Relaxed crystal structures

MoTeS (P-3m1), relaxed in r2SCAN+rVV10:
{"group": "P-3m1", "cell": {"a": 3.356, "c": 13.497}, "sites": [["Mo", "2c", 0, 0, 0.2174], ["Te", "2d", "1/3", "2/3", 0.3572], ["S", "2d", "1/3", "2/3", 0.1088]]}

MoTeS (P-3m1), relaxed in optB86b-vdW:
{"group": "P-3m1", "cell": {"a": 3.352, "c": 13.417}, "sites": [["Mo", "2c", 0, 0, 0.2165], ["Te", "2d", "1/3", "2/3", 0.3587], ["S", "2d", "1/3", "2/3", 0.1066]]}

MoTeSe (P-3m1), relaxed in r2SCAN+rVV10:
{"group": "P-3m1", "cell": {"a": 3.427, "c": 13.851}, "sites": [["Mo", "2c", 0, 0, 0.2706], ["Se", "2d", "1/3", "2/3", 0.3862], ["Te", "2d", "1/3", "2/3", 0.1371]]}

WTeS (P-3m1), relaxed in r2SCAN+rVV10:
{"group": "P-3m1", "cell": {"a": 3.35, "c": 13.597}, "sites": [["W", "2c", 0, 0, 0.2186], ["Te", "2d", "1/3", "2/3", 0.3579], ["S", "2d", "1/3", "2/3", 0.1103]]}

WTeSe (P-3m1), relaxed in r2SCAN+rVV10:
{"group": "P-3m1", "cell": {"a": 3.42, "c": 13.964}, "sites": [["W", "2c", 0, 0, 0.2697], ["Se", "2d", "1/3", "2/3", 0.3849], ["Te", "2d", "1/3", "2/3", 0.1368]]}
